Relaxed surfaces of TiSi39C40 (Pm)

Miller indices refer to the conventional cell with roughly a = 5.4 Å, b = 6.2 Å, c = 25.3 Å, beta = 90.0°. A slab's termination, or an adsorbate's site, needn't be the most stable one. Unless it was free, the lattice is the bulk crystal's, which may come from another functional.

A (010) slab (80 C, 78 Si and 2 Ti atoms), relaxed in r2SCAN with the first 80 atoms held:
160
Lattice="5.3441 0 0 0.0006 25.2327 0 0 0 25.5" pbc="T T F"
C 1.759 0.634 10.435
Si 1.777 2.538 10.435
C 0.005 3.184 10.435
Si 0.002 5.068 10.435
C 3.564 5.689 10.435
Si 3.564 7.583 10.435
C 0.001 8.21 10.435
Si 0.001 10.1 10.435
C 1.782 10.72 10.435
Si 1.782 12.617 10.435
C 0.001 13.245 10.435
Si 0.001 15.136 10.435
C 3.564 15.756 10.435
Si 3.564 17.652 10.435
C 0.002 18.279 10.435
Si 5.344 20.169 10.435
C 1.78 20.798 10.435
Si 1.781 22.696 10.435
C 5.344 23.328 10.435
Si 5.344 25.228 10.435
C 4.407 0.674 11.883
Si 2.677 0.003 11.961
Si 4.445 2.545 11.959
C 2.671 3.181 11.972
Si 2.672 5.067 11.975
C 0.891 5.685 11.98
Si 0.891 7.581 11.979
C 2.673 8.209 11.978
Si 2.673 10.1 11.978
C 4.454 10.721 11.978
Si 4.454 12.617 11.978
C 2.673 13.246 11.978
Si 2.673 15.136 11.978
C 0.891 15.756 11.978
Si 0.891 17.653 11.978
C 2.672 18.28 11.977
Si 2.673 20.169 11.976
C 4.451 20.79 11.972
Si 4.451 22.687 11.972
C 2.674 23.331 11.975
Ti 0.005 0.037 13.52
C 1.908 0.676 13.52
Si 1.807 2.546 13.52
C 0.002 3.144 13.52
Si 0.001 5.053 13.52
C 3.565 5.681 13.52
Si 3.565 7.579 13.52
C 0 8.211 13.52
Si 0 10.1 13.52
C 1.782 10.721 13.52
Si 1.782 12.617 13.52
C 0.001 13.245 13.52
Si 0.001 15.135 13.52
C 3.564 15.758 13.52
Si 3.564 17.655 13.52
C 0.001 18.286 13.52
Si 0.001 20.18 13.52
C 1.791 20.792 13.52
Si 1.791 22.691 13.52
C 0 23.25 13.52
Si 2.677 0.003 15.08
Si 4.445 2.545 15.081
C 2.671 3.181 15.069
Si 2.672 5.067 15.065
C 0.891 5.685 15.061
Si 0.891 7.581 15.061
C 2.673 8.209 15.062
Si 2.673 10.1 15.062
C 4.454 10.721 15.063
Si 4.454 12.617 15.063
C 2.673 13.246 15.063
Si 2.673 15.136 15.063
C 0.891 15.756 15.062
Si 0.891 17.653 15.062
C 2.672 18.28 15.064
Si 2.673 20.169 15.065
C 4.451 20.79 15.069
Si 4.451 22.687 15.069
C 2.674 23.331 15.065
C 4.407 0.674 15.157
Ti 5.285 0.154 7.126
C 0.013 3.134 7.332
C 5.333 8.245 7.332
C 0.008 13.293 7.338
C 5.339 18.345 7.343
C 1.828 0.685 7.367
C 3.613 5.73 7.422
C 1.736 10.793 7.427
C 3.609 15.843 7.428
C 1.728 20.912 7.424
C 0.011 23.487 7.389
Si 1.629 2.415 7.611
Si 5.173 4.896 7.558
Si 3.763 7.469 7.606
Si 0.164 9.986 7.567
Si 1.585 12.528 7.61
Si 5.179 15.034 7.568
Si 3.762 17.578 7.613
Si 0.165 20.088 7.576
Si 1.571 22.655 7.607
Si 0.882 7.582 8.822
Si 4.459 12.632 8.829
Si 0.889 17.677 8.829
Si 4.456 22.763 8.839
Si 2.673 0.02 8.864
C 4.436 0.647 8.932
Si 4.458 2.511 8.876
C 2.699 3.191 8.891
Si 2.673 5.069 8.863
C 0.906 5.685 8.853
C 2.65 8.224 8.873
Si 2.672 10.111 8.857
C 4.432 10.743 8.867
C 2.694 13.275 8.879
Si 2.672 15.158 8.858
C 0.914 15.788 8.868
C 2.652 18.327 8.879
Si 2.674 20.216 8.853
C 4.43 20.853 8.865
C 2.685 23.368 8.891
C 1.754 0.66 16.64
C 0.021 3.201 16.629
Si 5.343 5.08 16.641
C 3.584 5.713 16.631
C 5.324 8.24 16.616
Si 0.004 10.119 16.638
C 1.764 10.749 16.628
C 0.023 13.276 16.616
Si 5.343 15.155 16.638
C 3.583 15.784 16.629
C 5.323 18.313 16.618
Si 0.001 20.195 16.64
C 1.758 20.835 16.634
C 0.02 23.363 16.63
Si 5.339 0.03 16.692
Si 1.785 2.552 16.674
Si 3.558 7.597 16.67
Si 1.789 12.634 16.668
Si 3.558 17.669 16.667
Si 1.782 22.73 16.653
Si 4.27 2.455 17.921
Si 2.506 4.954 17.931
Si 1.086 7.494 17.888
Si 2.841 9.995 17.932
Si 4.261 12.531 17.889
Si 2.505 15.03 17.932
Si 1.085 17.566 17.887
Si 2.837 20.067 17.926
Si 4.273 22.613 17.919
Si 2.845 25.167 17.953
C 4.429 0.726 18.147
C 0.934 5.762 18.069
C 4.415 10.798 18.07
C 0.932 15.834 18.071
C 4.406 20.877 18.074
C 2.703 23.429 18.098
C 2.684 3.215 18.161
C 2.664 8.257 18.161
C 2.682 13.291 18.161
C 2.664 18.329 18.158

A (010) slab (80 C, 78 Si and 2 Ti atoms), relaxed in r2SCAN with the first 80 atoms held:
160
Lattice="5.3441 0 0 0.0006 25.2327 0 0 0 25.592" pbc="T T F"
Ti 0.005 0.037 10.435
C 1.908 0.676 10.435
Si 1.807 2.546 10.435
C 0.002 3.144 10.435
Si 0.001 5.053 10.435
C 3.565 5.681 10.435
Si 3.565 7.579 10.435
C 0 8.211 10.435
Si 0 10.1 10.435
C 1.782 10.721 10.435
Si 1.782 12.617 10.435
C 0.001 13.245 10.435
Si 0.001 15.135 10.435
C 3.564 15.758 10.435
Si 3.564 17.655 10.435
C 0.001 18.286 10.435
Si 0.001 20.18 10.435
C 1.791 20.792 10.435
Si 1.791 22.691 10.435
C 0 23.25 10.435
Si 2.677 0.003 11.995
Si 4.445 2.545 11.996
C 2.671 3.181 11.984
Si 2.672 5.067 11.98
C 0.891 5.685 11.976
Si 0.891 7.581 11.976
C 2.673 8.209 11.977
Si 2.673 10.1 11.977
C 4.454 10.721 11.978
Si 4.454 12.617 11.978
C 2.673 13.246 11.978
Si 2.673 15.136 11.977
C 0.891 15.756 11.977
Si 0.891 17.653 11.977
C 2.672 18.28 11.979
Si 2.673 20.169 11.98
C 4.451 20.79 11.984
Si 4.451 22.687 11.984
C 2.674 23.331 11.98
C 4.407 0.674 12.072
C 1.759 0.634 13.52
Si 1.777 2.538 13.52
C 0.005 3.184 13.52
Si 0.002 5.068 13.52
C 3.564 5.689 13.52
Si 3.564 7.583 13.52
C 0.001 8.21 13.52
Si 0.001 10.1 13.52
C 1.782 10.72 13.52
Si 1.782 12.617 13.52
C 0.001 13.245 13.52
Si 0.001 15.136 13.52
C 3.564 15.756 13.52
Si 3.564 17.652 13.52
C 0.002 18.279 13.52
Si 5.344 20.169 13.52
C 1.78 20.798 13.52
Si 1.781 22.696 13.52
C 5.344 23.328 13.52
Si 5.344 25.228 13.52
Si 2.677 0.003 15.046
C 4.407 0.674 14.969
Si 4.445 2.545 15.044
C 2.671 3.181 15.057
Si 2.672 5.067 15.06
C 0.891 5.685 15.065
Si 0.891 7.581 15.064
C 2.673 8.209 15.063
Si 2.673 10.1 15.063
C 4.454 10.721 15.063
Si 4.454 12.617 15.063
C 2.673 13.246 15.063
Si 2.673 15.136 15.063
C 0.891 15.756 15.063
Si 0.891 17.653 15.063
C 2.672 18.28 15.062
Si 2.673 20.169 15.061
C 4.451 20.79 15.057
Si 4.451 22.687 15.057
C 2.674 23.331 15.06
C 0.021 3.243 7.318
C 5.338 8.256 7.339
C 0.01 13.291 7.337
C 5.338 18.322 7.337
C 1.735 0.73 7.37
C 3.603 5.769 7.427
C 1.743 10.798 7.427
C 3.603 15.832 7.426
C 1.738 20.87 7.427
C 0.033 23.413 7.386
Si 0.159 25.157 7.514
Si 1.594 2.464 7.577
Si 5.182 4.973 7.562
Si 3.756 7.499 7.609
Si 0.17 9.995 7.566
Si 1.589 12.53 7.609
Si 5.177 15.029 7.566
Si 3.757 17.564 7.61
Si 0.168 20.06 7.569
Si 1.604 22.607 7.58
C 4.386 0.7 8.717
Si 2.669 0.032 8.801
Si 4.451 2.563 8.785
Si 0.885 7.599 8.834
Si 4.461 12.633 8.83
Si 0.886 17.668 8.832
Si 4.456 22.72 8.835
C 2.69 3.21 8.868
Si 2.669 5.086 8.856
C 0.91 5.716 8.875
C 2.651 8.242 8.884
Si 2.676 10.12 8.861
C 4.436 10.749 8.869
C 2.695 13.276 8.882
Si 2.67 15.155 8.861
C 0.91 15.783 8.87
C 2.651 18.311 8.88
Si 2.676 20.19 8.86
C 4.431 20.825 8.857
C 2.696 23.363 8.867
C 1.887 0.707 16.624
C 0.016 3.176 16.623
Si 5.339 5.075 16.637
C 3.583 5.716 16.624
C 5.322 8.244 16.615
Si 0.003 10.122 16.637
C 1.764 10.748 16.63
C 0.022 13.273 16.616
Si 5.342 15.152 16.636
C 3.582 15.781 16.629
C 5.322 18.313 16.617
Si 0.005 20.195 16.638
C 1.773 20.82 16.636
Si 1.797 22.717 16.642
C 0.032 23.265 16.617
Ti 5.343 0.067 16.731
Si 1.804 2.572 16.663
Si 3.558 7.599 16.665
Si 1.789 12.633 16.668
Si 3.557 17.665 16.665
Si 2.497 4.977 17.924
Si 1.08 7.498 17.887
Si 2.841 9.993 17.932
Si 4.26 12.529 17.889
Si 2.503 15.028 17.932
Si 1.081 17.558 17.887
Si 2.841 20.045 17.928
Si 4.284 22.586 17.915
Si 4.258 2.486 17.951
Si 2.869 25.179 17.99
C 0.92 5.766 18.071
C 4.414 10.797 18.072
C 0.927 15.827 18.072
C 4.409 20.851 18.09
C 2.726 23.432 18.08
C 2.671 3.245 18.151
C 2.662 8.253 18.159
C 2.681 13.29 18.162
C 2.663 18.311 18.163
C 4.403 0.779 18.336

A (100) slab (80 C, 78 Si and 2 Ti atoms), relaxed in r2SCAN with the first 60 atoms held:
160
Lattice="6.1702 0 0 0 25.2327 0 0 0 24.5201" pbc="T T F"
Si 3.085 0.005 10.934
C 3.085 1.905 10.934
C 0 1.983 10.935
Si 0 5.053 10.936
Si 3.085 5.064 10.934
C 0 6.947 10.936
C 3.085 6.953 10.936
Si 0 10.097 10.935
Si 3.085 10.097 10.936
C 0 11.987 10.935
C 3.085 11.987 10.936
Si 0 15.132 10.935
Si 3.085 15.133 10.936
C 0 17.022 10.935
C 3.085 17.023 10.936
Si 0 20.18 10.936
Si 3.085 20.164 10.937
C 3.085 22.048 10.939
C 0 22.088 10.937
Ti 0 25.196 10.94
Si 1.542 7.58 11.826
Si 4.628 7.58 11.826
C 1.542 9.476 11.826
C 4.628 9.476 11.826
Si 1.541 17.651 11.826
Si 4.629 17.651 11.826
C 1.54 19.548 11.825
C 4.63 19.548 11.825
Si 0 2.542 12.725
Si 3.085 2.536 12.715
C 0 4.441 12.725
C 3.085 4.435 12.714
Si 0 12.615 12.717
Si 3.085 12.615 12.717
C 0 14.512 12.717
C 3.085 14.512 12.717
Si 0 22.687 12.742
Si 3.085 22.695 12.712
C 3.085 24.599 12.694
C 0 24.557 12.843
C 1.545 1.901 13.608
C 4.625 1.901 13.608
Si 1.544 5.063 13.607
Si 4.626 5.063 13.607
C 1.543 6.952 13.607
C 4.627 6.952 13.607
Si 1.542 10.096 13.607
Si 4.628 10.096 13.607
C 1.542 11.987 13.607
C 4.628 11.987 13.607
Si 1.542 15.133 13.607
Si 4.628 15.133 13.607
C 1.542 17.024 13.607
C 4.628 17.024 13.607
Si 1.545 20.166 13.607
Si 4.625 20.166 13.607
C 1.549 22.051 13.605
C 4.622 22.051 13.605
Si 1.56 25.23 13.612
Si 4.611 25.23 13.612
C 3.085 24.476 7.417
C 0 4.391 7.514
C 3.085 4.396 7.508
C 0 14.432 7.52
C 3.085 14.433 7.52
Si 3.085 22.754 7.545
C 0 24.472 7.493
Si 0 2.674 7.618
Si 3.085 2.679 7.612
Si 0 12.716 7.586
Si 3.085 12.716 7.585
Si 0 22.752 7.586
Si 1.543 5.139 8.148
Si 4.627 5.139 8.148
C 1.543 11.854 8.145
C 4.628 11.854 8.145
C 1.548 21.899 8.125
C 4.622 21.899 8.125
C 1.546 1.837 8.209
C 4.624 1.837 8.209
Si 1.542 15.194 8.156
Si 4.628 15.194 8.156
Si 1.557 25.176 8.156
Si 4.613 25.176 8.156
C 1.542 6.986 8.33
C 4.628 6.986 8.33
C 1.542 17.04 8.325
C 4.628 17.04 8.325
Si 1.542 10 8.386
Si 4.628 10 8.386
Si 1.544 20.043 8.373
Si 4.626 20.043 8.373
Si 0 7.532 9.106
Si 3.085 7.533 9.105
Si 0 17.593 9.108
Si 3.085 17.591 9.106
C 0 9.436 9.172
C 3.085 9.437 9.171
C 0 19.5 9.169
C 3.085 19.493 9.168
Si 1.547 2.579 10.048
Si 4.623 2.579 10.048
C 1.543 14.519 10.048
C 4.628 14.519 10.048
C 1.631 24.553 9.969
C 4.539 24.553 9.969
C 1.548 4.458 10.059
C 4.622 4.458 10.059
Si 1.543 12.65 10.065
Si 4.628 12.65 10.065
Si 1.559 22.706 10.063
Si 4.611 22.706 10.063
Si 0 7.637 14.457
Si 3.085 7.64 14.454
C 0 9.49 14.497
C 3.085 9.491 14.498
Si 0 17.7 14.475
Si 3.085 17.684 14.468
C 3.085 19.534 14.478
C 0 19.561 14.494
C 1.538 4.361 15.447
C 4.632 4.361 15.447
Si 1.543 12.562 15.442
Si 4.627 12.562 15.442
C 1.543 14.47 15.384
C 4.627 14.47 15.384
C 1.581 24.547 15.371
C 4.589 24.547 15.371
Si 1.516 2.394 15.461
Si 4.654 2.394 15.461
Si 1.541 22.647 15.458
Si 4.629 22.647 15.458
Si 3.085 0.095 16.013
Si 0 5.064 16.097
Si 3.085 5.07 16.057
Si 0 15.066 16.133
Si 3.085 15.071 16.134
C 0 1.747 16.239
C 3.085 1.836 16.199
C 0 12.021 16.226
C 3.085 12.021 16.226
C 3.085 22.019 16.179
C 0 22.127 16.278
C 0 6.87 16.376
C 3.085 6.867 16.378
Si 0 10.194 16.385
Si 3.085 10.195 16.385
C 0 16.893 16.403
C 3.085 16.901 16.399
Si 3.085 20.217 16.36
Si 0 20.289 16.392
Ti 0 25.049 16.497
Si 1.542 7.718 16.958
Si 4.628 7.718 16.958
C 1.543 9.427 17.021
C 4.627 9.427 17.021
Si 1.538 17.76 16.966
Si 4.632 17.76 16.966
C 1.535 19.473 17.003
C 4.635 19.473 17.003

A (10-1) slab (80 C, 78 Si and 2 Ti atoms), relaxed in r2SCAN with the first 64 atoms held:
160
Lattice="6.1702 0 0 0 25.7923 0 0 0 25.0381" pbc="T T F"
C 1.549 5.269 10.652
C 4.622 5.269 10.652
Si 1.545 21.389 10.883
Si 4.625 21.389 10.883
Si 1.548 3.413 11.046
Si 4.622 3.413 11.046
C 0 7.904 11.009
C 3.085 7.91 11.008
C 0 15.673 11.183
C 3.085 15.674 11.184
Si 0 6.051 11.401
Si 3.085 6.061 11.397
C 1.542 10.562 11.356
C 4.628 10.562 11.356
C 1.542 18.315 11.535
C 4.628 18.315 11.535
Si 0 13.818 11.577
Si 3.085 13.818 11.577
C 1.637 0.254 11.67
C 4.533 0.254 11.67
Si 1.542 8.707 11.748
Si 4.628 8.707 11.748
Si 1.542 16.466 11.926
Si 4.628 16.466 11.926
C 0 20.974 11.884
C 3.085 20.965 11.885
C 0 3.047 12.036
C 3.085 2.971 12.052
Si 1.561 24.224 12.095
Si 4.609 24.224 12.095
Si 0 19.116 12.277
Si 3.085 19.112 12.276
Si 3.085 1.112 12.445
Ti 0 1.072 12.46
C 1.542 13.388 12.578
C 4.628 13.388 12.578
Si 1.542 11.538 12.97
Si 4.628 11.538 12.97
C 0 23.824 13.101
C 3.085 23.785 13.111
C 0 5.822 13.279
C 3.085 5.814 13.269
Si 3.085 21.942 13.499
Si 0 21.957 13.495
C 1.543 8.462 13.621
C 4.627 8.462 13.621
Si 0 3.965 13.672
Si 3.085 3.957 13.663
C 1.543 16.227 13.798
C 4.628 16.227 13.798
Si 1.544 6.614 14.013
Si 4.626 6.614 14.013
C 0 11.115 13.97
C 3.085 11.116 13.97
C 0 18.867 14.149
C 3.085 18.868 14.15
Si 1.543 14.372 14.191
Si 4.628 14.372 14.191
C 3.085 0.852 14.3
Si 0 9.259 14.364
Si 3.085 9.262 14.363
C 0 0.841 14.454
C 1.54 21.523 14.496
C 4.63 21.523 14.496
C 0.683 12.101 7.588
C 5.485 12.106 7.587
Si 1.442 10.386 7.866
Si 4.725 10.394 7.871
C 3.947 22.482 8.091
C 5.312 22.483 8.095
C 0 4.665 8.176
C 3.085 4.655 8.156
Si 3.179 20.766 8.374
Si 6.076 20.767 8.379
C 1.546 7.347 8.485
C 4.623 7.344 8.488
Si 1.551 5.507 8.643
Si 4.619 5.505 8.646
Si 0.001 3.007 8.654
Si 3.085 3.006 8.651
C 3.084 10.044 8.668
C 1.532 15.078 8.711
C 4.639 15.091 8.736
C 6.168 9.851 8.866
Si 1.477 13.306 8.972
Si 4.694 13.309 8.977
C 0.006 17.78 8.995
C 3.08 17.769 8.989
Si 6.169 8.034 9.126
Si 3.085 8.111 9.062
Si 3.074 15.937 9.154
Si 0.012 15.954 9.191
C 1.544 20.445 9.199
C 3.097 25.476 9.173
C 6.164 25.483 9.203
C 1.544 2.334 9.415
C 4.627 2.344 9.419
C 4.625 20.252 9.382
Si 3.15 23.701 9.47
Si 6.107 23.712 9.478
Si 4.626 18.441 9.648
Si 1.544 18.522 9.586
Si 1.547 0.463 9.733
Si 4.627 0.481 9.75
C 3.085 12.794 9.877
C 0 12.805 10.049
Si 0 10.981 10.407
Si 3.085 11 10.351
C 1.545 23.189 10.395
C 4.626 23.216 10.557
Si 3.089 17.012 14.503
Si 6.166 17.012 14.501
C 1.543 3.527 14.659
C 4.627 3.527 14.658
Si 3.083 24.787 14.711
Si 1.541 19.697 14.827
Si 0.003 24.79 14.757
Si 4.629 19.688 14.857
Si 1.543 1.67 15.054
Si 4.627 1.669 15.054
C 0.001 13.942 15.188
C 3.084 13.945 15.192
Si 0 12.103 15.613
Si 3.085 12.106 15.615
C 1.55 24.348 15.737
C 4.621 24.348 15.732
C 1.53 6.324 15.936
C 4.64 6.324 15.936
Si 1.544 22.512 16.16
Si 4.626 22.513 16.156
Si 1.532 4.438 16.334
Si 4.639 4.438 16.334
C 0 8.937 16.334
Si 3.085 7.11 16.361
C 3.085 8.937 16.376
C 1.544 11.574 16.449
C 4.626 11.573 16.448
C 3.091 16.733 16.426
C 6.165 16.733 16.423
Si 0 7.086 16.698
Si 1.528 9.882 16.743
Si 4.642 9.882 16.744
Si 1.542 17.55 16.802
C 4.628 19.35 16.838
Si 0.041 14.825 16.872
Si 3.044 14.825 16.873
C 1.542 19.364 16.867
C 1.593 1.361 16.954
C 4.577 1.361 16.953
C 0 21.986 16.986
C 3.085 21.985 16.993
Si 4.628 17.493 17.145
C 0 3.955 17.211
C 3.085 4.038 17.21
Si 3.099 20.288 17.25
Si 3.085 2.309 17.343
Si 6.157 20.29 17.254
Si 1.703 25.305 17.371
Si 4.471 25.305 17.369
Ti 0 2.189 17.888
